Relaxed structures from a DFT study of these cases:
- an O vacancy with added N near the interface of amorphous HfO2 on amorphous InGa3Zn2O8
- an O vacancy near the interface of amorphous HfO2 on amorphous InGa3Zn2O8

They can include metastable forms and reference structures, such as a clean host or a free molecule. Learned potentials proposed many of the starting structures, and made any amorphous part.

A periodic cell (Ga30Hf40In10NO159Zn20, charge +1, net moment 2 μB), relaxed in r2SCAN:
260
Lattice="11 0 0 0 11 0 0 0 25.96" pbc="T T T"
O 6.261 8.417 0.01
Ga 0.866 4.846 0.186
O 0.644 1.344 0.396
Ga 1.807 9.375 0.555
O 4.517 5.744 0.737
O 4.288 10.996 0.664
O 10.278 5.841 0.941
O 0.478 8.114 0.855
O 3.436 8.463 0.913
Zn 4.784 1.891 0.99
In 9.759 2.445 1.104
O 7.714 9.97 1.3
Zn 7.301 0.855 1.708
O 1.833 5.526 1.665
O 7.183 5.864 1.701
Zn 7.082 7.979 1.771
In 9.803 9.808 1.815
O 1.066 10.387 1.951
Ga 1.424 1.306 2.141
O 6.23 2.627 2.14
Zn 5.713 4.58 2.068
Ga 4.507 9.778 2.093
O 3.175 2.041 2.184
Ga 0.515 6.789 2.267
O 9.019 7.785 2.336
O 0.608 3.052 2.384
O 9.349 0.86 2.469
Ga 8.897 5.624 2.525
In 3.473 6.773 2.462
O 8.911 3.736 2.554
Zn 2.639 3.856 2.7
O 5.238 8.084 2.855
O 5.788 0.061 2.982
O 1.721 7.86 3.163
O 4.25 4.911 3.379
O 3.362 10.171 3.491
Zn 7.56 2.881 3.615
O 10.594 5.816 3.557
Zn 4.077 1.019 3.7
Ga 1.519 9.669 3.732
Ga 0.171 4.088 3.885
O 10.321 9.643 3.982
O 1.18 0.771 4.07
O 8.178 6.056 4.288
In 10.092 0.801 4.499
In 9.067 7.956 4.486
Ga 6.756 10.652 4.472
O 1.905 4.294 4.569
Ga 5.457 7.881 4.709
O 7.106 8.887 4.702
O 8.032 0.973 4.943
O 3.486 6.914 4.881
O 10.25 2.975 5.027
O 6.629 3.551 5.112
Ga 3.481 5.061 5.163
O 3.698 1.981 5.262
Ga 7.221 5.194 5.547
O 1.635 9.348 5.602
O 5.895 6.434 5.722
O 5.882 0.246 5.986
In 1.919 1.246 6.005
Ga 2.777 8.051 6.12
Zn 5.082 2.896 6.163
O 4.591 8.705 6.354
O 9.748 7.911 6.454
O 10.82 0.338 6.565
Zn 0.015 9.338 6.674
Ga 7.459 1.119 6.765
Ga 10.463 3.408 6.793
O 4.089 4.524 6.841
Ga 4.758 10.392 7.128
O 1.077 2.664 7.299
O 7.937 5.21 7.276
O 10.538 5.156 7.289
O 3.052 0.041 7.402
Zn 5.684 7.254 7.411
O 6.315 2.327 7.586
O 9.102 2.332 7.565
Ga 9.121 6.631 7.614
O 2.058 7.461 7.711
O 8.315 10.776 7.801
Ga 9.93 0.656 8.209
Zn 0.954 5.912 8.211
O 7.418 7.666 8.243
In 7.702 3.613 8.656
O 0.404 9.824 8.672
O 5.777 10.422 8.65
Ga 4.249 4.679 8.753
O 4.572 6.666 8.882
Ga 7.455 9.437 8.87
Ga 2.208 10.342 8.887
Zn 1.842 2.634 8.979
Zn 5.468 1.558 9.209
O 3.804 2.898 9.196
O 10.216 6.914 9.201
Ga 2.877 7.414 9.444
O 6.036 4.627 9.606
O 2.398 5.489 9.556
O 3.474 9.196 9.585
O 1.965 0.78 9.969
O 9.931 1.045 10.05
Ga 10.727 8.675 10.002
O 7.203 2.05 10.085
O 8.956 9.339 10.138
In 6.327 6.653 10.202
O 8.902 4.161 10.411
O 6.432 8.839 10.506
O 1.358 7.834 10.619
O 1.187 3.168 10.713
Ga 9.576 5.879 10.66
Ga 4.878 9.921 10.679
O 4.845 0.747 10.832
Ga 8.324 0.941 11.029
Zn 0.517 0.366 11.12
O 8.163 6.847 11.191
In 3.288 2.012 11.257
Ga 1.863 4.867 11.296
Zn 7.211 3.484 11.52
O 0.02 5.335 11.648
Ga 7.968 8.791 11.692
In 10.33 3.107 11.83
O 3.47 4.033 11.801
O 5.047 6.692 11.867
O 0.053 9.57 11.874
O 7.727 10.681 12.221
O 4.523 9.411 12.401
O 8.312 2.129 12.531
Ga 1.107 8.038 12.511
Ga 4.72 5.075 12.558
O 10.876 1.231 12.731
O 2.683 0.914 12.919
O 2.097 6.304 12.853
O 6.246 4.149 12.959
Zn 5.678 8.075 13.182
O 1.025 3.605 13.383
O 10.565 7.354 13.406
O 7.587 8.231 13.386
Zn 10.237 10.414 13.414
Zn 3.414 10.221 13.631
N 9.418 4.094 13.713
Hf 0.314 5.482 13.839
Hf 7.32 0.784 14.088
Hf 1.373 1.784 14.146
O 2.066 8.616 14.074
O 4.342 5.256 14.42
Zn 8.892 7.362 14.527
O 5.605 2.013 14.677
Hf 3.185 6.932 14.729
O 8.856 10.642 14.728
Hf 5.809 4.012 15.038
O 4.909 7.96 14.966
O 0.516 10.903 15.054
O 6.068 10.604 15.266
O 8.285 2.067 15.393
O 1.672 5.639 15.364
O 2.81 2.328 15.518
O 10.091 5.744 15.511
O 3.25 10.544 15.535
O 0.01 2.352 15.636
O 7.397 5 15.64
Hf 9.21 3.892 15.961
Hf 9.828 0.801 16.114
Hf 4.55 0.968 16.116
O 7.949 7.811 16.165
Hf 1.507 9.468 16.172
Hf 6.171 8.842 16.424
O 2.663 7.67 16.601
O 10.949 8.024 16.654
O 5.395 3.933 17.007
Hf 0.723 6.179 17.109
Hf 1.801 2.993 17.178
O 10.997 4.112 17.171
O 5.474 7.174 17.538
O 10.214 10.338 17.473
O 5.924 1.198 17.586
Hf 9.136 8.463 17.742
O 8.458 4.253 17.781
Hf 6.864 5.623 17.776
O 7.53 9.723 17.841
O 9.473 1.818 17.882
O 3.486 1.894 17.898
O 4.955 9.699 17.913
O 2.162 10.052 17.896
O 2.229 4.826 18.018
Hf 3.68 8.078 18.432
O 1.016 1.705 18.487
O 8.245 6.835 18.691
Hf 5.278 2.843 18.787
O 10.76 5.76 18.939
Hf 10.069 3.629 18.988
O 1.65 7.495 18.975
Hf 10.097 0.39 19.233
Hf 6.42 10.945 19.199
Hf 2.695 0.475 19.318
O 6.094 4.761 19.403
O 10.142 8.438 19.537
O 3.838 6.461 19.677
O 6.923 2.089 19.776
Hf 1.792 5.613 19.942
O 4.64 0.921 19.971
O 3.264 9.416 20.085
O 8.376 10.795 20.091
O 0.793 10.779 20.183
O 0.773 3.857 20.308
O 8.885 4.52 20.336
O 4.207 3.44 20.435
O 9.903 2.042 20.454
Hf 9.466 6.51 20.474
Hf 0.973 8.763 20.521
O 6.143 9.75 20.901
O 2.382 1.589 21.105
Hf 4.749 5.329 21.181
Hf 7.57 3.259 21.287
O 0.417 6.782 21.279
O 8.052 7.695 21.318
Hf 0.58 2.244 21.546
O 2.667 5.587 21.756
Hf 8.098 9.639 21.796
Hf 4.383 9.049 21.867
O 10.277 9.458 21.925
Hf 4.216 2.013 22.006
O 6.641 4.918 21.982
O 5.29 7.185 22.014
O 2.291 8.436 22.142
O 6.226 2.139 22.503
O 9.141 5.762 22.527
O 4.248 10.967 22.52
O 8.709 2.799 22.901
O 4.251 3.974 22.903
Hf 7.23 6.701 22.968
O 0.505 3.461 23.114
Hf 1.638 6.766 23.09
O 0.443 0.925 23.233
O 7.139 8.744 23.455
O 8.674 10.759 23.475
Hf 10.666 10.143 23.738
Hf 9.689 4.343 23.829
O 3.18 1.717 24.007
O 0.351 8.208 23.979
O 4.261 8.924 24.015
Hf 7.112 2.217 24.411
O 3.098 6.356 24.416
O 0.303 5.787 24.505
O 5.787 5.973 24.467
Hf 3.938 10.863 24.56
O 6.085 0.324 24.698
Hf 1.287 2.168 24.679
Hf 4.148 4.485 24.79
O 8.415 6.73 24.776
O 8.033 3.984 24.991
O 1.927 10.318 24.958
Hf 7.498 9.949 25.134
O 5.436 3.012 25.406
Hf 10.188 7.358 25.395
Hf 4.623 7.462 25.366
O 10.675 3.492 25.513
O 2.333 3.819 25.474
O 9.608 9.435 25.489
Zn 7.222 5.513 25.801
O 8.223 1.332 25.888

A periodic cell (Ga30Hf40In10NO159Zn20, charge -1), relaxed in r2SCAN:
260
Lattice="11 0 0 0 11 0 0 0 25.96" pbc="T T T"
O 6.25 8.392 0.018
Ga 0.859 4.835 0.178
O 0.632 1.333 0.39
Ga 1.797 9.359 0.553
O 4.503 5.736 0.746
O 4.272 10.985 0.668
O 0.472 8.095 0.847
O 10.265 5.831 0.944
O 3.426 8.449 0.915
Zn 4.768 1.883 0.983
In 9.743 2.434 1.099
O 7.693 9.958 1.31
Zn 7.284 0.849 1.702
O 1.82 5.512 1.664
O 7.17 5.851 1.703
Zn 7.067 7.965 1.779
In 9.785 9.798 1.813
O 1.053 10.374 1.947
Ga 1.409 1.295 2.136
O 6.216 2.617 2.138
Zn 5.697 4.568 2.069
Ga 4.495 9.768 2.092
O 3.161 2.03 2.183
Ga 0.5 6.774 2.262
O 9.007 7.773 2.338
O 0.59 3.037 2.389
O 9.342 0.849 2.468
Ga 8.884 5.61 2.528
In 3.461 6.761 2.466
O 8.895 3.721 2.556
Zn 2.622 3.844 2.698
O 5.225 8.076 2.859
O 5.77 0.056 2.979
O 1.705 7.849 3.155
O 4.233 4.896 3.377
O 3.348 10.161 3.487
Zn 7.543 2.866 3.623
O 10.582 5.802 3.556
Zn 4.055 1.009 3.711
Ga 1.504 9.66 3.73
Ga 0.156 4.074 3.891
O 10.308 9.634 3.97
O 1.176 0.764 4.068
O 8.166 6.044 4.289
In 10.087 0.793 4.501
In 9.056 7.946 4.489
Ga 6.745 10.653 4.466
O 1.891 4.281 4.562
Ga 5.447 7.88 4.713
O 7.099 8.887 4.689
O 8.021 0.976 4.931
O 3.471 6.9 4.873
O 10.235 2.968 5.036
O 6.593 3.557 5.096
Ga 3.464 5.048 5.165
O 3.68 1.981 5.267
Ga 7.213 5.183 5.558
O 1.621 9.325 5.589
O 5.892 6.433 5.718
O 5.865 0.25 5.967
In 1.902 1.249 6.026
Ga 2.759 8.03 6.122
Zn 5.061 2.898 6.187
O 4.574 8.698 6.332
O 9.745 7.902 6.446
O 10.817 0.332 6.544
Zn 0.019 9.321 6.685
Ga 7.463 1.108 6.767
Ga 10.438 3.402 6.809
O 4.072 4.53 6.838
Ga 4.742 10.384 7.113
O 1.049 2.654 7.323
O 7.951 5.181 7.27
O 10.544 5.155 7.279
O 3.033 0.023 7.396
Zn 5.656 7.234 7.413
O 6.323 2.323 7.573
O 9.092 2.312 7.578
Ga 9.124 6.619 7.618
O 2.027 7.448 7.7
O 8.331 10.75 7.766
Ga 9.942 0.622 8.216
O 7.414 7.649 8.204
Zn 0.921 5.894 8.29
O 5.804 10.413 8.592
In 7.693 3.608 8.698
O 0.387 9.854 8.651
Ga 4.186 4.67 8.781
Ga 7.454 9.416 8.842
O 4.544 6.675 8.877
Ga 2.2 10.356 8.912
Zn 1.743 2.679 9.041
O 3.757 2.857 9.119
Zn 5.487 1.533 9.176
O 10.212 6.918 9.194
Ga 2.855 7.406 9.433
O 5.996 4.635 9.54
O 3.483 9.195 9.544
O 2.379 5.468 9.571
O 1.946 0.791 9.988
Ga 10.725 8.714 10.013
O 9.908 1.004 10.05
O 7.18 2.065 10.108
O 8.943 9.335 10.113
In 6.334 6.633 10.172
O 8.873 4.172 10.448
O 6.421 8.822 10.461
O 1.366 7.891 10.572
Ga 9.582 5.877 10.683
Ga 4.872 9.88 10.678
O 4.845 0.699 10.761
O 1.11 3.167 10.776
Ga 8.291 0.902 11.007
Zn 0.489 0.489 11.177
In 3.345 2.02 11.181
O 8.162 6.866 11.152
Ga 1.862 4.831 11.426
Zn 7.311 3.488 11.632
O 3.581 4.063 11.606
O 0.062 5.466 11.637
Ga 7.949 8.79 11.678
O 0.094 9.629 11.831
O 5.117 6.691 11.861
In 10.278 3.146 12.085
O 7.671 10.643 12.191
O 4.502 9.377 12.39
O 8.338 2.027 12.519
Ga 4.753 5.072 12.512
Ga 1.161 8.061 12.482
O 2.17 6.393 12.793
O 2.899 1.017 12.947
O 0.066 1.3 12.89
O 6.209 4.086 12.996
Zn 5.684 8.067 13.198
O 1.405 3.825 13.3
O 10.596 7.491 13.416
O 7.587 8.22 13.369
Zn 10.38 10.365 13.475
Zn 3.457 10.248 13.641
N 9.679 4.249 13.756
Hf 0.208 5.567 13.837
Hf 7.429 0.807 14.089
Hf 1.668 2.071 14.081
O 2.125 8.65 14.061
O 4.269 5.249 14.341
Zn 8.92 7.465 14.529
O 5.759 2.012 14.727
Hf 3.164 6.927 14.69
O 8.903 10.654 14.725
O 4.913 7.941 14.971
Hf 5.651 3.996 15.067
O 0.431 10.637 15.096
O 8.502 2.108 15.345
O 1.645 5.693 15.348
O 6.102 10.597 15.279
O 3.144 2.554 15.499
O 3.255 10.64 15.527
O 7.234 5.063 15.607
Hf 9.089 4.139 15.692
O 10.049 6.008 15.65
O 0.563 2.048 15.783
Hf 9.962 0.826 16.091
Hf 4.623 0.975 16.12
O 7.947 7.891 16.153
Hf 1.575 9.434 16.159
Hf 6.158 8.845 16.427
O 2.715 7.663 16.609
O 0.005 8.108 16.757
O 10.951 4.071 16.993
O 5.373 3.932 17.064
Hf 0.658 6.183 17.052
Hf 1.852 2.972 17.164
O 10.048 10.374 17.52
O 5.963 1.194 17.626
O 5.472 7.175 17.563
O 8.422 4.261 17.715
Hf 9.129 8.474 17.743
Hf 6.842 5.594 17.801
O 3.498 1.832 17.887
O 9.546 1.816 17.878
O 4.916 9.713 17.915
O 7.463 9.659 17.928
O 2.13 10.086 17.914
O 2.166 4.814 18.013
Hf 3.684 8.065 18.433
O 1.062 1.792 18.611
O 8.225 6.829 18.689
Hf 5.273 2.819 18.814
Hf 10.029 3.642 18.843
O 10.744 5.748 18.89
O 1.66 7.509 19.011
Hf 6.399 10.913 19.215
Hf 10.056 0.413 19.258
Hf 2.664 0.483 19.322
O 6.078 4.737 19.442
O 10.124 8.417 19.557
O 3.838 6.429 19.669
O 6.916 2.078 19.806
Hf 1.773 5.611 19.912
O 4.623 0.922 20.003
O 3.259 9.408 20.104
O 8.346 10.793 20.127
O 0.758 10.776 20.193
O 0.716 3.904 20.332
O 8.859 4.518 20.27
O 4.161 3.427 20.43
Hf 9.453 6.488 20.436
O 9.831 2.083 20.456
Hf 0.957 8.758 20.509
O 6.124 9.722 20.928
O 2.357 1.577 21.154
Hf 4.739 5.306 21.168
Hf 7.62 3.246 21.27
O 0.394 6.776 21.275
O 8.044 7.669 21.327
Hf 0.55 2.285 21.499
O 2.653 5.582 21.744
Hf 8.082 9.615 21.806
Hf 4.361 9.03 21.866
O 10.243 9.454 21.939
Hf 4.206 1.991 21.992
O 6.635 4.889 21.99
O 5.278 7.162 22.019
O 2.27 8.428 22.155
O 6.221 2.13 22.507
O 9.126 5.711 22.502
O 4.233 10.948 22.53
O 8.702 2.779 22.93
O 4.233 3.955 22.899
Hf 7.22 6.665 22.95
O 0.481 3.453 23.118
Hf 1.62 6.75 23.066
O 0.409 0.922 23.231
O 7.14 8.712 23.476
O 8.643 10.75 23.49
Hf 10.641 10.143 23.735
Hf 9.67 4.337 23.84
O 3.168 1.702 24.026
O 0.327 8.199 23.976
O 4.249 8.908 24.024
Hf 7.102 2.201 24.398
O 3.084 6.341 24.412
O 0.295 5.778 24.507
O 5.773 5.952 24.472
Hf 3.921 10.85 24.561
O 6.067 0.309 24.706
Hf 1.266 2.152 24.658
Hf 4.13 4.467 24.776
O 8.423 6.67 24.758
O 8.018 3.957 25.013
O 1.914 10.301 24.959
Hf 7.478 9.932 25.137
O 5.421 3.001 25.405
Hf 10.176 7.347 25.389
Hf 4.609 7.441 25.36
O 10.665 3.484 25.521
O 2.32 3.807 25.471
O 9.586 9.417 25.499
Zn 7.204 5.494 25.801
O 8.21 1.313 25.893

A periodic cell (Ga30Hf40In10NO159Zn20, charge +4, net moment 1 μB), relaxed in r2SCAN:
260
Lattice="11 0 0 0 11 0 0 0 25.96" pbc="T T T"
O 6.341 8.4 0
Ga 0.892 4.919 0.182
O 0.638 1.448 0.491
Ga 1.853 9.41 0.574
O 4.572 5.756 0.748
O 4.432 10.95 0.656
O 0.553 8.124 0.873
O 3.471 8.468 0.918
Zn 4.872 1.858 0.959
O 10.332 5.882 0.961
In 9.725 2.421 1.056
O 7.756 9.953 1.345
O 1.894 5.617 1.64
O 7.261 5.861 1.732
Zn 7.337 0.827 1.803
Zn 7.166 7.966 1.783
In 9.831 9.819 1.89
Zn 5.768 4.575 2.018
O 1.059 10.413 1.951
O 3.248 1.974 2.111
O 6.283 2.624 2.129
Ga 4.598 9.776 2.111
Ga 1.457 1.343 2.205
Zn 2.735 3.862 2.315
Ga 0.558 6.83 2.31
In 3.531 6.808 2.442
O 9.114 7.778 2.381
O 9.367 0.883 2.523
O 8.991 3.72 2.502
Ga 9.001 5.595 2.546
O 0.881 3.164 2.598
O 5.352 8.095 2.807
O 5.86 0.055 3.073
O 4.21 4.743 3.293
O 1.75 7.878 3.27
O 3.392 10.169 3.452
Zn 7.607 2.985 3.56
O 10.699 5.795 3.592
Zn 4.119 1.018 3.667
Ga 1.528 9.722 3.714
O 1.203 0.762 4.09
Ga 0.4 4.152 4.096
O 10.371 9.634 4.056
O 8.288 5.99 4.322
In 9.147 7.902 4.542
In 10.125 0.82 4.555
Ga 6.807 10.603 4.567
O 3.74 6.883 4.671
Ga 5.595 7.799 4.659
O 7.194 8.834 4.737
O 8.124 0.817 5.126
O 10.347 2.978 5.091
Ga 3.736 5.001 5.093
O 6.789 3.489 5.155
O 1.896 4.66 5.168
O 3.738 1.9 5.271
Ga 7.38 5.136 5.634
O 1.745 9.461 5.599
O 6.014 6.353 5.705
Ga 2.851 8.04 5.793
In 1.991 1.087 6.04
O 5.932 0.163 6.107
Zn 5.237 2.703 6.107
O 4.634 8.639 6.283
O 9.849 7.807 6.523
O 10.826 0.266 6.647
Zn 0.08 9.278 6.618
O 4.345 4.384 6.741
Ga 7.539 0.978 6.906
Ga 10.512 3.232 6.902
Zn 1.629 5.187 7.048
Ga 4.746 10.271 7.141
O 2.099 7.184 7.227
O 1.205 2.571 7.285
O 10.744 4.987 7.391
O 8.108 5.176 7.369
Zn 5.824 7.245 7.357
O 3.079 10.968 7.52
O 6.4 2.235 7.648
Ga 9.541 6.389 7.647
O 9.187 2.212 7.744
O 8.295 10.684 8.072
Ga 9.977 0.496 8.345
O 7.306 7.635 8.495
Ga 4.388 4.477 8.644
In 7.736 3.542 8.727
O 4.651 6.554 8.745
O 0.328 9.775 8.734
O 5.648 10.22 8.757
O 2.53 4.986 8.863
Ga 2.899 7.072 8.868
Zn 1.956 2.675 9
Ga 2.136 10.359 8.973
Ga 7.385 9.348 9.138
Zn 5.529 1.379 9.251
O 3.955 2.697 9.268
O 10.06 6.947 9.417
O 6.062 4.533 9.644
O 3.189 8.983 9.656
Ga 10.527 8.666 10.037
O 1.984 0.83 10.071
O 7.225 1.894 10.159
In 6.279 6.615 10.21
O 9.954 0.923 10.259
O 0.681 3.496 10.266
O 1.79 6.922 10.334
O 8.851 9.367 10.46
O 8.767 4.166 10.567
Ga 4.753 9.785 10.567
Ga 1.588 5.056 10.658
Ga 9.4 5.892 10.841
O 6.313 8.792 10.812
O 4.908 0.557 10.934
Ga 8.251 0.714 11.144
Zn 0.602 0.268 11.283
In 3.472 2.002 11.3
In 10.207 2.834 11.542
O 7.952 6.757 11.495
O 0.719 9.268 11.473
Zn 7.001 3.356 11.576
O 2.964 4.112 11.607
Ga 2.335 8.165 11.611
O 4.796 6.552 11.726
O 10.92 5.588 11.865
Ga 7.997 8.653 12.146
O 3.804 9.164 12.206
O 8.373 2.101 12.519
Ga 4.276 5.008 12.489
O 7.702 10.601 12.5
O 0.368 1.465 12.749
O 5.654 3.815 12.85
O 2.134 6.791 12.897
Zn 5.274 7.895 13.002
O 9.745 8.103 13.026
O 3.166 1.023 13.072
Zn 10.884 9.552 13.445
O 1.661 3.622 13.737
Hf 0.066 6.638 13.654
O 7.007 8.193 13.684
N 0.626 4.125 13.771
Zn 3.96 10.3 13.795
Hf 7.303 0.873 14.148
Hf 1.675 1.229 14.392
O 4.001 5.316 14.371
O 1.188 8.384 14.49
O 9.522 5.704 14.578
Zn 7.895 6.789 14.563
Hf 2.884 7.017 14.793
O 4.493 8.197 14.83
O 5.628 10.595 14.922
O 0.151 10.75 14.908
O 5.755 2.024 14.986
O 8.609 2.336 15.145
Hf 5.395 3.974 15.067
O 7.067 5.027 15.326
O 1.194 5.873 15.277
O 8.342 10.757 15.297
O 2.713 10.725 15.4
O 3.062 2.409 15.577
O 0.48 2.077 15.83
Hf 8.997 4.174 15.801
Hf 9.777 0.904 16.099
Hf 4.483 0.853 16.283
Hf 6.004 8.908 16.251
O 7.641 7.578 16.379
Hf 1.048 9.447 16.378
O 2.372 7.701 16.701
O 10.605 7.889 16.754
O 10.8 4.261 16.905
O 5.271 4.099 17.059
Hf 1.785 2.965 17.18
Hf 0.739 6.244 17.233
O 5.231 7.357 17.449
O 4.628 9.923 17.38
O 10.265 10.365 17.445
O 5.901 1.275 17.638
O 8.287 4.456 17.591
Hf 6.672 5.806 17.762
Hf 8.88 8.465 17.84
O 9.407 1.874 17.853
O 7.268 9.738 17.854
O 3.411 1.879 17.976
O 2.111 4.834 18.016
O 2.047 10.046 17.981
Hf 3.519 8.232 18.409
O 0.928 1.812 18.583
Hf 5.237 2.947 18.822
O 8.053 6.892 18.831
Hf 10.011 3.704 18.893
O 10.665 5.766 18.928
O 1.538 7.537 19.034
Hf 10.139 0.496 19.22
Hf 6.492 0.127 19.307
Hf 2.68 0.502 19.411
O 5.964 4.922 19.387
O 10.016 8.446 19.556
O 3.745 6.565 19.674
O 6.925 2.207 19.788
O 4.662 1.009 20.012
Hf 1.747 5.666 20.014
O 3.442 9.541 20.027
O 8.421 10.847 20.078
O 8.763 4.53 20.169
O 0.763 10.81 20.232
O 0.673 3.934 20.311
O 9.852 2.124 20.447
O 4.156 3.509 20.439
Hf 9.389 6.482 20.488
Hf 0.791 8.786 20.588
O 6.188 9.849 20.939
O 2.35 1.658 21.137
Hf 4.731 5.412 21.154
O 0.36 6.79 21.32
Hf 7.624 3.301 21.357
O 8.068 7.723 21.379
Hf 0.535 2.333 21.573
O 2.65 5.62 21.783
Hf 8.104 9.668 21.841
Hf 4.395 9.101 21.864
Hf 4.21 2.08 22.033
O 6.621 4.95 21.951
O 5.303 7.237 22.022
O 10.274 9.462 21.969
O 2.294 8.476 22.05
O 9.088 5.647 22.428
O 4.226 0.014 22.522
O 6.237 2.183 22.503
O 4.26 4.03 22.901
O 8.737 2.829 22.969
Hf 7.234 6.701 22.976
Hf 1.681 6.831 23.119
O 0.512 3.51 23.163
O 0.433 0.976 23.271
O 7.211 8.747 23.505
O 8.693 10.803 23.493
Hf 10.674 10.194 23.78
Hf 9.674 4.423 23.915
O 3.199 1.779 24.032
O 0.421 8.277 24.021
O 4.26 8.958 24.02
Hf 7.138 2.204 24.42
O 3.138 6.385 24.426
O 0.338 5.841 24.499
O 5.831 5.984 24.482
O 6.103 0.339 24.648
Hf 3.966 10.907 24.565
Hf 1.301 2.205 24.717
O 8.553 6.566 24.706
Hf 4.181 4.504 24.793
O 1.949 10.423 25.016
O 8.069 3.931 25.1
Hf 7.523 9.992 25.18
O 5.463 3.023 25.397
Hf 10.237 7.405 25.423
Hf 4.67 7.501 25.368
O 9.624 9.438 25.502
O 10.711 3.544 25.552
O 2.373 3.85 25.553
Zn 7.262 5.516 25.824
O 8.22 1.255 25.901
